Relaxed structures: Im-3m Ta(110) on Cmce CoGe2(201)

6 cells of Ta(110) on 1 of CoGe2(201), with [1-1-1] along [010]; the film is strained by −2.2% and −4.0% in the plane and +3.4% along its normal. The learned potential PET-MAD placed the film on the substrate, for up to three pairs of terminations. DFT then relaxed up to 6 Å on each side of the interface, with the rest of the substrate held and the rest of the film rigid, and the same atoms of each slab alone.

The slab of Cmce CoGe2(201) alone (12 Co and 24 Ge atoms), relaxed in r2SCAN+rVV10:
36
Lattice="5.5821 0 0 -2.791 7.7501 0 0 0 24" pbc="T T F"
Ge 1.524 4.345 6.887
Ge 4.188 0.599 7.113
Ge 1.392 0.558 7.156
Co 0.047 2.552 7.214
Co 2.773 6.339 7.314
Ge -1.104 4.684 7.362
Ge 0.822 6.121 8.678
Ge 1.428 2.552 9.1
Ge 4.181 2.551 9.072
Co 2.778 4.533 9.106
Co 2.792 0.571 9.219
Ge -1.918 6.81 9.425
Ge 4.705 0.32 10.688
Ge -1.409 4.565 11.031
Ge 1.37 4.576 11.038
Co -0.007 6.546 10.982
Co -0.008 2.58 11.073
Ge 1.907 1.076 11.399
Ge 3.685 2.322 12.595
Co 0.011 0.821 12.914
Ge -1.38 6.573 12.967
Ge 1.427 6.561 12.958
Co 2.8 4.595 13.066
Ge 0.885 3.071 13.305
Ge -0.86 4.318 14.58
Co 2.803 2.796 14.779
Ge 1.412 0.806 14.925
Ge 4.17 0.805 14.89
Co 0.037 6.556 14.91
Ge 1.975 5.008 15.371
Ge -1.706 6.405 16.626
Co 0.027 4.765 16.734
Co -0.048 0.781 16.82
Ge 4.211 2.801 16.811
Ge 1.392 2.736 16.871
Ge 1.171 6.816 17.142

The strained slab of Im-3m Ta(110) alone (30 Ta atoms), relaxed in r2SCAN+rVV10:
30
Lattice="5.5821 0 0 -2.791 7.7501 0 0 0 23.04" pbc="T T F"
Ta 0.184 1.702 6.781
Ta 2.975 1.702 6.781
Ta 1.115 4.286 6.781
Ta 3.906 4.286 6.781
Ta -0.746 6.869 6.781
Ta 2.045 6.869 6.781
Ta 1.115 0.411 9.129
Ta 3.906 0.411 9.129
Ta -0.746 2.994 9.129
Ta 2.045 2.994 9.129
Ta 0.184 5.578 9.129
Ta 2.975 5.578 9.129
Ta 0.185 1.702 11.521
Ta 2.975 1.702 11.521
Ta 1.115 4.286 11.521
Ta 3.906 4.286 11.521
Ta -0.746 6.869 11.521
Ta 2.045 6.869 11.521
Ta 1.117 0.414 13.948
Ta 3.908 0.414 13.948
Ta -0.744 2.997 13.948
Ta 2.047 2.997 13.948
Ta 0.186 5.58 13.948
Ta 2.978 5.58 13.948
Ta 0.188 1.707 16.243
Ta 2.979 1.707 16.243
Ta 1.118 4.291 16.243
Ta 3.909 4.291 16.243
Ta -0.742 6.874 16.243
Ta 2.049 6.874 16.243
